Relaxed structures from a DFT study of gaseous RhCp(CO)(NCMe); name: (acetonitrile)(carbonyl)(cyclopentadienyl)rhodium

They can include metastable forms and fragments. An ion may have rearranged or come apart. Learned potentials proposed many of the starting structures.

The neutral form of RhCp(CO)(NCMe) (8 C, 8 H, 1 N, 1 O and 1 Rh atoms, singlet), relaxed in ωB97X-D3(BJ):
19
pbc="F F F"
Rh -0.235 -0.433 -0.62
C -1.775 -1.83 0.35
C -0.898 -2.496 -0.583
C 0.428 -2.544 -0.016
C 0.401 -1.761 1.151
C -0.963 -1.318 1.376
H -2.85 -1.696 0.239
H -1.219 -3.025 -1.48
H 1.295 -3.039 -0.449
H 1.249 -1.545 1.8
H -1.298 -0.716 2.221
C -0.372 0.009 -2.396
O -0.456 0.293 -3.51
C 1.275 3.801 0.434
C 0.799 2.459 0.102
N 0.426 1.409 -0.164
H 1.518 4.344 -0.491
H 2.178 3.735 1.058
H 0.497 4.353 0.98

The cation of RhCp(CO)(NCMe) (8 C, 8 H, 1 N, 1 O and 1 Rh atoms, charge +1, doublet), relaxed in ωB97X-D3(BJ):
19
pbc="F F F"
Rh -0.329 -0.401 -0.546
C -0.602 -1.278 1.45
C -1.833 -1.446 0.746
C -1.543 -2.187 -0.436
C -0.151 -2.576 -0.395
C 0.42 -2.038 0.785
H -0.474 -0.721 2.379
H -2.796 -1.013 1.014
H -2.261 -2.475 -1.204
H 0.362 -3.188 -1.137
H 1.459 -2.132 1.099
C -0.292 -0.15 -2.47
O -0.283 -0.081 -3.598
C 1.589 3.719 0.496
C 0.994 2.428 0.169
N 0.526 1.415 -0.088
H 0.842 4.346 1.004
H 1.919 4.215 -0.428
H 2.452 3.566 1.16

The anion of RhCp(CO)(NCMe) (8 C, 8 H, 1 N, 1 O and 1 Rh atoms, charge -1, doublet), relaxed in ωB97X-D3(BJ):
19
pbc="F F F"
Rh 0.068 0.073 -0.658
C 1.347 -1.595 0.397
C 0.161 -1.361 1.174
C -0.964 -1.775 0.414
C -0.483 -2.183 -0.868
C 0.949 -2.115 -0.857
H 2.366 -1.366 0.71
H 0.14 -0.959 2.188
H -2.008 -1.736 0.729
H -1.096 -2.551 -1.692
H 1.61 -2.38 -1.683
C -0.5 1.127 -2.004
O -0.876 1.833 -2.855
C -0.545 2.666 0.928
C 0.565 1.788 0.377
N 1.771 1.913 0.534
H -1.234 2.051 1.527
H -1.128 3.084 0.093
H -0.141 3.487 1.546

The neutral form of Rh(CO)(NCMe) (3 C, 3 H, 1 N, 1 O and 1 Rh atoms, doublet), relaxed in ωB97X-D3(BJ):
9
pbc="F F F"
Rh -1.491 0.607 1.585
C -2.713 1.099 2.879
O -3.47 1.404 3.682
C 1.605 -0.651 -1.704
C 0.644 -0.258 -0.682
N -0.111 0.05 0.122
H 2.163 0.225 -2.037
H 1.077 -1.088 -2.553
H 2.297 -1.386 -1.291

The cation of Rh(CO)(NCMe) (3 C, 3 H, 1 N, 1 O and 1 Rh atoms, charge +1, triplet), relaxed in ωB97X-D3(BJ):
9
pbc="F F F"
Rh -1.47 0.602 1.557
C -2.773 1.131 2.934
O -3.516 1.433 3.719
C 1.62 -0.662 -1.715
C 0.661 -0.267 -0.698
N -0.095 0.043 0.103
H 2.189 0.214 -2.032
H 1.086 -1.083 -2.569
H 2.297 -1.411 -1.299

The anion of Rh(CO)(NCMe) (3 C, 3 H, 1 N, 1 O and 1 Rh atoms, charge -1, singlet), relaxed in ωB97X-D3(BJ):
9
pbc="F F F"
Rh -1.469 0.551 1.592
C -2.658 1.086 2.813
O -3.44 1.454 3.606
C 1.583 -0.639 -1.684
C 0.626 -0.276 -0.645
N -0.129 0.018 0.17
H 2.13 0.247 -2.014
H 1.061 -1.071 -2.54
H 2.296 -1.37 -1.299
